Relaxed structures: P21/m MoTe2(001) on P4/mbm YB4(100)

4 cells of MoTe2(001) on 3 of YB4(100), with [1-10] along [010]; the film is strained by +0.1% and −3.6% in the plane and +3.1% along its normal. The learned potential PET-MAD placed the film on the substrate, for up to three pairs of terminations. DFT then relaxed up to 6 Å on each side of the interface, with the rest of the substrate held and the rest of the film rigid, and the same atoms of each slab alone.

The interface (96 B, 16 Mo, 32 Te and 24 Y atoms), relaxed in r2SCAN+rVV10:
168
Lattice="0 7.0959 0 -12.04 0 0 0 0 40.32" pbc="T T F"
Y -8.032 1.333 6.985
Y -4.018 1.333 6.985
Y -0.005 1.333 6.985
B -10.037 3.116 6.964
B -6.024 3.116 6.964
B -2.01 3.116 6.964
B -10.035 4.752 7.794
B -6.022 4.752 7.794
B -2.008 4.752 7.794
B -10.033 6.424 7.759
B -6.02 6.424 7.759
B -2.006 6.424 7.759
B -11.226 3.529 8.142
B -8.845 3.53 8.143
B -7.213 3.529 8.142
B -4.832 3.53 8.143
B -3.2 3.529 8.142
B -0.819 3.53 8.143
B -10.037 2.279 8.535
B -6.023 2.279 8.535
B -2.01 2.279 8.535
B -10.038 0.596 8.82
B -6.025 0.596 8.82
B -2.011 0.596 8.82
B -10.036 3.784 9.431
B -6.022 3.784 9.431
B -2.009 3.784 9.431
Y -8.028 5.738 9.442
Y -4.015 5.738 9.442
Y -0.002 5.738 9.442
Y -8.028 2.272 10.439
Y -4.014 2.272 10.439
Y -0.001 2.272 10.439
B -10.033 0.262 10.514
B -6.02 0.262 10.514
B -2.006 0.262 10.514
B -10.033 4.177 11.107
B -6.02 4.177 11.107
B -2.007 4.177 11.107
B -10.034 5.851 11.477
B -6.021 5.851 11.477
B -2.007 5.851 11.477
B -11.229 0.001 11.738
B -8.837 0 11.739
B -7.216 0.001 11.738
B -4.824 0 11.739
B -3.202 0.001 11.738
B -0.81 0 11.739
B -10.033 1.249 12.012
B -6.02 1.249 12.012
B -2.007 1.249 12.012
B -10.033 2.929 12.357
B -6.02 2.929 12.357
B -2.007 2.929 12.357
Y -8.027 4.841 13.032
Y -4.013 4.841 13.032
Y 0 4.841 13.032
B -10.033 6.823 12.987
B -6.02 6.823 12.987
B -2.007 6.823 12.987
Y -8.027 1.293 13.993
Y -4.013 1.293 13.993
Y 0 1.293 13.993
B -10.033 3.275 14.038
B -6.02 3.275 14.038
B -2.007 3.275 14.038
B -10.033 6.477 14.668
B -6.02 6.477 14.668
B -2.007 6.477 14.668
B -10.033 4.795 14.994
B -6.019 4.795 14.992
B -2.008 4.795 15.016
B -11.228 3.548 15.29
B -8.838 3.548 15.28
B -7.212 3.55 15.279
B -3.2 3.548 15.296
B -0.816 3.547 15.298
B -4.826 3.552 15.282
B -10.03 2.301 15.548
B -6.019 2.303 15.54
B -2.011 2.298 15.577
B -10.034 0.621 15.909
B -6.009 0.626 15.891
B -2.018 0.608 15.938
B -10.022 3.837 16.504
B -6.019 3.842 16.498
B -2.01 3.84 16.544
Y -8.021 5.809 16.55
Y -4.024 5.81 16.578
Y -0.004 5.811 16.563
Y -8.033 2.212 17.544
B -10.044 0.258 17.603
B -6.01 0.266 17.576
Y -12.027 2.217 17.553
Y -4.053 2.217 17.559
B -2.019 0.269 17.662
B -10.005 4.191 18.168
B -6.033 4.202 18.158
B -2.002 4.223 18.239
B -10.027 5.852 18.529
B -6.027 5.87 18.499
B -2.017 5.876 18.654
B -8.831 0.004 18.844
B -7.223 0.015 18.808
B -11.235 0.011 18.869
B -4.837 0.034 18.901
B -0.809 0.019 18.915
B -3.22 0.032 18.961
B -6.055 1.258 19.121
B -10.027 1.248 19.157
B -2.013 1.275 19.154
B -10.031 2.89 19.201
B -6.062 2.922 19.232
B -2.015 2.921 19.275
Y -11.937 4.759 19.914
Y -7.973 4.807 19.969
Y -4.16 4.785 20.022
B -10.035 6.792 20.017
B -6.084 6.805 20.033
B -1.987 6.952 20.148
Te -1.795 3.566 21.829
Te -7.479 0.451 22.124
Te -4.688 2.062 22.088
Te -10.431 6.115 22.186
Te -1.674 0.068 22.439
Te -10.536 2.43 22.709
Te -7.529 3.951 22.842
Te -4.622 5.588 22.839
Mo -0.449 5.031 23.742
Mo -0.972 2.237 24.024
Mo -6.371 1.83 24.15
Mo -3.453 3.447 24.055
Mo -9.209 0.361 24.187
Mo -3.725 0.697 24.209
Mo -9.668 4.612 24.301
Mo -6.805 6.154 24.363
Te -11.697 0.206 25.375
Te -2.497 5.615 25.514
Te -8.607 2.437 25.8
Te -5.58 3.996 25.766
Te -11.679 3.737 25.937
Te -2.55 2.085 26.173
Te -5.492 0.414 26.272
Te -8.623 5.939 26.361
Te -10.092 1.374 29.337
Te -7.082 3.148 29.337
Te -4.072 4.922 29.337
Te -1.062 6.696 29.337
Te -4.081 1.399 29.888
Te -1.071 3.173 29.888
Te -10.101 4.947 29.888
Te -7.091 6.721 29.888
Mo -8.264 1.721 31.31
Mo -5.254 3.495 31.31
Mo -2.244 5.269 31.31
Mo -11.274 7.043 31.31
Mo -1.817 1.005 31.509
Mo -10.847 2.779 31.509
Mo -7.837 4.553 31.509
Mo -4.827 6.327 31.509
Te -6.001 1.335 32.947
Te -2.991 3.109 32.947
Te -12.021 4.883 32.947
Te -9.011 6.657 32.947
Te -12.03 1.355 33.48
Te -9.02 3.129 33.48
Te -6.01 4.903 33.48
Te -2.999 6.677 33.48

The strained slab of P21/m MoTe2(001) alone (16 Mo and 32 Te atoms), relaxed in r2SCAN+rVV10:
48
Lattice="0 7.0959 0 -12.04 0 0 0 0 25.6" pbc="T T F"
Te -7.544 0.487 7.114
Te -4.534 2.26 7.114
Te -1.524 4.035 7.114
Te -10.554 5.809 7.114
Te -1.505 0.453 7.681
Te -10.536 2.227 7.681
Te -7.526 4.001 7.681
Te -4.516 5.775 7.681
Mo -9.365 0.116 9.075
Mo -6.355 1.89 9.075
Mo -3.346 3.664 9.075
Mo -0.335 5.438 9.075
Mo -3.744 0.864 9.285
Mo -0.736 2.637 9.285
Mo -9.764 4.412 9.285
Mo -6.756 6.185 9.285
Te -11.604 0.526 10.669
Te -8.594 2.3 10.669
Te -5.584 4.074 10.669
Te -2.573 5.848 10.669
Te -5.57 0.502 11.248
Te -2.561 2.277 11.25
Te -11.591 4.05 11.249
Te -8.581 5.825 11.25
Te -1.307 0.032 14.3
Te -10.337 1.806 14.3
Te -7.327 3.58 14.3
Te -4.317 5.354 14.3
Te -7.336 0.057 14.851
Te -4.326 1.831 14.851
Te -1.316 3.605 14.851
Te -10.346 5.379 14.851
Mo -11.519 0.379 16.273
Mo -8.509 2.153 16.273
Mo -5.499 3.927 16.273
Mo -2.489 5.701 16.273
Mo -2.062 1.437 16.472
Mo -11.092 3.211 16.472
Mo -8.082 4.985 16.472
Mo -5.072 6.759 16.472
Te -6.246 1.767 17.91
Te -3.236 3.541 17.91
Te -0.226 5.315 17.91
Te -9.256 7.089 17.91
Te -3.245 0.013 18.444
Te -0.235 1.787 18.444
Te -9.265 3.561 18.444
Te -6.255 5.335 18.444

The interface (96 B, 16 Mo, 32 Te and 24 Y atoms), relaxed in r2SCAN+rVV10:
168
Lattice="0 7.0959 0 -12.04 0 0 0 0 40.32" pbc="T T F"
Y -8.032 1.333 6.983
Y -4.018 1.333 6.983
Y -0.005 1.333 6.983
B -10.037 3.116 6.962
B -6.024 3.116 6.962
B -2.01 3.116 6.962
B -10.035 4.752 7.792
B -6.022 4.752 7.792
B -2.008 4.752 7.792
B -10.033 6.424 7.757
B -6.02 6.424 7.757
B -2.006 6.424 7.757
B -11.226 3.529 8.14
B -8.845 3.53 8.141
B -7.213 3.529 8.14
B -4.832 3.53 8.141
B -3.2 3.529 8.14
B -0.819 3.53 8.141
B -10.037 2.279 8.533
B -6.023 2.279 8.533
B -2.01 2.279 8.533
B -10.038 0.596 8.819
B -6.025 0.596 8.819
B -2.011 0.596 8.819
B -10.036 3.784 9.43
B -6.022 3.784 9.43
B -2.009 3.784 9.43
Y -8.028 5.738 9.44
Y -4.015 5.738 9.44
Y -0.002 5.738 9.44
Y -8.028 2.272 10.437
Y -4.014 2.272 10.437
Y -0.001 2.272 10.437
B -10.033 0.262 10.512
B -6.02 0.262 10.512
B -2.006 0.262 10.512
B -10.033 4.177 11.105
B -6.02 4.177 11.105
B -2.007 4.177 11.105
B -10.034 5.851 11.475
B -6.021 5.851 11.475
B -2.007 5.851 11.475
B -11.229 0.001 11.736
B -8.837 0 11.737
B -7.216 0.001 11.736
B -4.824 0 11.737
B -3.202 0.001 11.736
B -0.81 0 11.737
B -10.033 1.249 12.01
B -6.02 1.249 12.01
B -2.007 1.249 12.01
B -10.033 2.929 12.355
B -6.02 2.929 12.355
B -2.007 2.929 12.355
Y -8.027 4.841 13.03
Y -4.013 4.841 13.03
Y 0 4.841 13.03
B -10.033 6.823 12.985
B -6.02 6.823 12.985
B -2.007 6.823 12.985
Y -8.027 1.293 13.991
Y -4.013 1.293 13.991
Y 0 1.293 13.991
B -10.033 3.275 14.036
B -6.02 3.275 14.036
B -2.007 3.275 14.036
B -10.033 6.477 14.666
B -6.02 6.477 14.666
B -2.007 6.477 14.666
B -10.032 4.795 15.014
B -6.021 4.795 14.991
B -2.007 4.794 14.992
B -11.224 3.547 15.297
B -8.84 3.548 15.294
B -4.828 3.549 15.277
B -3.202 3.548 15.277
B -0.812 3.548 15.288
B -7.214 3.552 15.281
B -6.02 2.303 15.539
B -2.01 2.3 15.546
B -10.028 2.297 15.575
B -10.023 0.607 15.936
B -6.031 0.626 15.89
B -2.005 0.621 15.907
B -10.03 3.839 16.542
B -6.021 3.842 16.496
B -2.018 3.837 16.502
Y -4.018 5.809 16.548
Y -12.038 5.811 16.562
Y -8.015 5.811 16.576
Y -4.006 2.212 17.543
B -6.029 0.266 17.574
B -1.994 0.258 17.602
Y -7.986 2.216 17.557
Y -0.013 2.215 17.55
B -10.021 0.268 17.661
B -10.037 4.222 18.237
B -6.006 4.201 18.156
B -2.034 4.191 18.166
B -6.012 5.869 18.497
B -2.012 5.851 18.528
B -10.022 5.874 18.653
B -4.816 0.014 18.806
B -3.208 0.003 18.842
B -11.23 0.017 18.914
B -7.201 0.033 18.898
B -0.804 0.01 18.868
B -8.818 0.03 18.958
B -5.984 1.257 19.119
B -2.011 1.248 19.155
B -10.026 1.274 19.153
B -5.977 2.921 19.23
B -2.007 2.89 19.199
B -10.025 2.92 19.273
Y -0.103 4.755 19.914
Y -7.879 4.785 20.019
Y -4.067 4.808 19.969
B -5.955 6.804 20.031
B -2.004 6.792 20.015
B -10.051 6.95 20.146
Te -10.24 3.559 21.826
Te -4.556 0.448 22.121
Te -7.348 2.055 22.088
Te -1.607 6.111 22.185
Te -10.363 0.059 22.437
Te -1.496 2.426 22.708
Te -4.505 3.941 22.84
Te -7.414 5.577 22.837
Mo -11.592 5.02 23.738
Mo -11.061 2.228 24.023
Mo -5.664 1.821 24.149
Mo -8.581 3.437 24.056
Mo -2.828 0.354 24.189
Mo -8.312 0.687 24.206
Mo -2.368 4.605 24.3
Mo -5.231 6.145 24.358
Te -0.338 0.196 25.374
Te -9.54 5.605 25.512
Te -3.429 2.43 25.803
Te -6.455 3.99 25.766
Te -0.357 3.725 25.937
Te -9.486 2.07 26.172
Te -6.547 0.398 26.268
Te -3.421 5.923 26.358
Te -2.121 1.046 29.317
Te -5.131 2.82 29.317
Te -8.141 4.594 29.317
Te -11.151 6.368 29.317
Te -8.139 1.064 29.87
Te -11.149 2.838 29.87
Te -2.119 4.612 29.87
Te -5.129 6.386 29.87
Mo -3.95 1.391 31.288
Mo -6.96 3.165 31.288
Mo -9.97 4.939 31.288
Mo -0.941 6.713 31.288
Mo -10.391 0.675 31.493
Mo -1.361 2.449 31.493
Mo -4.371 4.223 31.493
Mo -7.381 5.997 31.493
Te -6.21 0.998 32.928
Te -9.22 2.772 32.928
Te -0.19 4.546 32.928
Te -3.2 6.32 32.928
Te -0.18 1.015 33.463
Te -3.19 2.789 33.463
Te -6.2 4.563 33.463
Te -9.21 6.337 33.463

The strained slab of P21/m MoTe2(001) alone (16 Mo and 32 Te atoms), relaxed in r2SCAN+rVV10:
48
Lattice="0 7.0959 0 -12.04 0 0 0 0 25.6" pbc="T T F"
Te -4.473 0.457 7.063
Te -7.483 2.231 7.063
Te -10.493 4.005 7.063
Te -1.463 5.779 7.063
Te -10.515 0.416 7.63
Te -1.485 2.191 7.631
Te -4.495 3.964 7.63
Te -7.505 5.739 7.631
Mo -2.655 0.081 9.027
Mo -5.666 1.855 9.027
Mo -8.675 3.629 9.027
Mo -11.686 5.403 9.027
Mo -8.279 0.832 9.232
Mo -11.29 2.606 9.232
Mo -2.259 4.38 9.232
Mo -5.269 6.154 9.232
Te -0.419 0.497 10.619
Te -3.429 2.271 10.619
Te -6.439 4.045 10.619
Te -9.449 5.819 10.619
Te -6.464 0.453 11.199
Te -9.474 2.228 11.199
Te -0.444 4.001 11.199
Te -3.454 5.776 11.199
Te -2.147 0.991 14.304
Te -5.157 2.765 14.304
Te -8.167 4.539 14.304
Te -11.177 6.313 14.304
Te -8.165 1.008 14.857
Te -11.175 2.782 14.857
Te -2.145 4.556 14.857
Te -5.155 6.33 14.857
Mo -3.976 1.336 16.275
Mo -6.986 3.11 16.275
Mo -9.996 4.884 16.275
Mo -0.966 6.658 16.275
Mo -10.416 0.619 16.48
Mo -1.386 2.393 16.48
Mo -4.396 4.167 16.48
Mo -7.406 5.941 16.48
Te -6.236 0.943 17.915
Te -9.246 2.717 17.915
Te -0.216 4.491 17.915
Te -3.226 6.265 17.915
Te -0.206 0.96 18.45
Te -3.216 2.734 18.45
Te -6.226 4.508 18.45
Te -9.236 6.282 18.45
